Relaxed surfaces of LaWN3 (Pna21)

Miller indices refer to the conventional cell with roughly a = 5.7 Å, b = 5.6 Å, c = 8.0 Å. A slab's termination, or an adsorbate's site, needn't be the most stable one. Unless it was free, the lattice is the bulk crystal's, which may come from another functional.

A (111) slab (24 La, 72 N and 24 W atoms), relaxed in r2SCAN with the first 46 atoms held:
120
Lattice="9.9274 0 0 -3.5493 14.5883 0 0 0 26.4077" pbc="T T F"
N -0.065 1.969 11.335
N 3.124 9.263 11.335
La 4.821 2.297 11.399
La 6.416 5.981 11.43
La -1.917 9.591 11.399
La -0.322 13.275 11.43
N 1.53 6.106 11.739
N 4.719 13.4 11.739
N 4.301 6.852 12.332
N -2.437 14.146 12.332
W 1.353 1.464 12.401
W 2.948 5.158 12.44
N -1.118 7.159 12.365
W 4.542 8.758 12.401
W 6.137 12.452 12.44
N 2.071 14.454 12.365
N 2.162 3.429 12.466
N 5.351 10.723 12.466
N 7.446 2.998 12.583
N 0.708 10.292 12.583
N 4.876 4.122 13.151
N -1.862 11.416 13.151
La -0.264 4.358 13.325
La 2.925 11.652 13.325
La 8.069 0.748 13.356
La 1.331 8.042 13.356
N 3.281 0.965 13.554
N 6.47 8.259 13.554
W 6.451 3.762 14.04
N 7.215 5.5 14.001
W -0.287 11.056 14.04
N 0.477 12.794 14.001
W 4.857 0.162 14.078
N 0.567 1.77 14.102
W 8.046 7.456 14.078
N 3.756 9.064 14.102
N 2.706 5.592 14.296
N 5.895 12.886 14.296
N 5.852 1.738 14.548
N -0.887 9.032 14.548
N -0.065 6.317 14.915
N 3.124 13.611 14.915
La 3.227 3.035 15.009
La 4.821 6.645 14.978
La 6.416 10.329 15.009
La -1.917 13.939 14.978
N 5.745 4.9 7.403
N -0.994 12.194 7.403
La 8.009 4.806 7.99
La 1.271 12.1 7.99
N 1.723 0.56 8.156
N 4.912 7.854 8.156
N 3.974 2.558 8.456
N 7.163 9.852 8.456
W 4.952 4.134 8.805
W -1.786 11.428 8.805
W 3.268 0.889 8.944
N 9.061 2.875 8.915
W 6.457 8.183 8.944
N 2.322 10.169 8.915
N 0.781 5.928 9.009
N 3.97 13.222 9.009
N 7.881 6.852 9.354
N 1.143 14.146 9.354
La 9.681 0.024 9.554
La 2.942 7.318 9.554
La 1.329 3.683 9.806
La 4.518 10.978 9.806
N 6.506 3.848 9.864
N -0.232 11.142 9.864
N 3.825 5.067 10.001
N -2.914 12.362 10.001
N 7.251 1.121 10.428
W -0.311 6.461 10.387
N 0.512 8.415 10.428
W 2.878 13.756 10.387
W 8.092 2.737 10.531
W 1.353 10.032 10.531
N 2.74 1.184 10.697
N 5.929 8.478 10.697
N -0.88 4.763 10.903
N 2.309 12.057 10.903
N 8.273 3.205 15.23
N 1.535 10.499 15.23
N 5.544 4.238 15.818
N -1.195 11.532 15.818
N 8.859 0.483 15.881
N 1.034 3.98 15.931
N 2.121 7.777 15.881
N 4.223 11.274 15.931
W -0.124 2.457 16.098
W 1.337 6.044 16.14
W 3.065 9.751 16.098
W 4.526 13.338 16.14
N 7.331 7.195 16.265
N 0.592 14.49 16.265
N 1.6 1.289 16.637
N 4.789 8.583 16.637
La 6.76 1.553 16.919
La 0.022 8.847 16.919
La 8.19 5.089 17.138
La 1.452 12.383 17.138
N 3.518 5.637 17.298
N 6.707 12.931 17.298
W 3.185 0.964 17.536
W 4.849 4.302 17.544
W 6.374 8.258 17.536
W -1.89 11.597 17.544
N 4.226 2.531 17.716
N 0.416 6.464 17.657
N 7.415 9.826 17.716
N 3.605 13.758 17.657
N 9.073 2.441 17.781
N 2.335 9.735 17.781
La 0.212 0.298 18.546
N 6.346 4.489 18.497
La 3.401 7.592 18.546
N -0.392 11.783 18.497
N 2.537 0.248 19.026
N 5.726 7.542 19.026

A (110) slab (12 La, 36 N and 12 W atoms), relaxed in r2SCAN with the first 20 atoms held:
60
Lattice="7.9608 0 0 0 8.1789 0 0 0 25.9224" pbc="T T F"
N 3.936 0.246 11.802
N 6.207 2.061 11.829
N 2.199 6.151 11.8
N 4.008 3.865 11.897
W 5.906 3.878 11.933
W 1.883 3.878 11.976
W 2.094 7.967 12.101
W 6.031 7.967 12.144
N 5.73 6.151 12.249
N 7.93 7.954 12.18
N 1.778 2.061 12.277
N 0.04 4.335 12.276
La 3.918 1.908 13.936
N 5.73 0.246 13.987
La 7.864 1.908 13.97
N 2.128 7.954 14
N 5.825 3.865 14.058
N 2.224 4.335 14.072
La 0.089 5.997 14.088
La 4.036 5.997 14.122
N 0.042 0.086 7.883
N 2.077 2.129 7.883
N 6.045 6.159 7.86
N 0.045 4.135 7.973
N 4.004 8.17 8.102
W 1.93 3.914 8.171
W 5.948 4.007 8.214
N 4.041 4.19 8.184
W 5.978 7.945 8.161
W 1.937 8.042 8.2
N 5.982 2.144 8.258
N 1.996 6.176 8.312
La 3.967 1.874 9.818
La 7.915 1.884 9.807
La 0.061 6.043 9.945
La 4.015 6.061 9.938
N 1.828 0.254 9.99
N 6.161 4.361 10.04
N 6.104 7.971 9.999
N 1.864 3.862 10.058
N 0.033 0.376 15.878
N 2.321 2.079 15.862
N 6.305 6.196 15.874
N 0.005 3.777 16.002
W 5.847 3.847 16.008
W 1.917 3.892 15.993
N 4.023 4.44 16.105
N 1.633 6.158 16.244
N 3.969 7.841 16.233
W 1.865 7.988 16.175
W 5.859 7.982 16.206
N 5.654 2.019 16.256
La 7.871 1.835 17.813
La 3.709 1.975 17.854
La 3.924 5.736 17.946
La 7.729 5.855 17.896
N 1.856 0.326 18.014
N 2.157 3.925 18.012
N 5.973 4.316 18.042
N 6.27 8.003 18.041
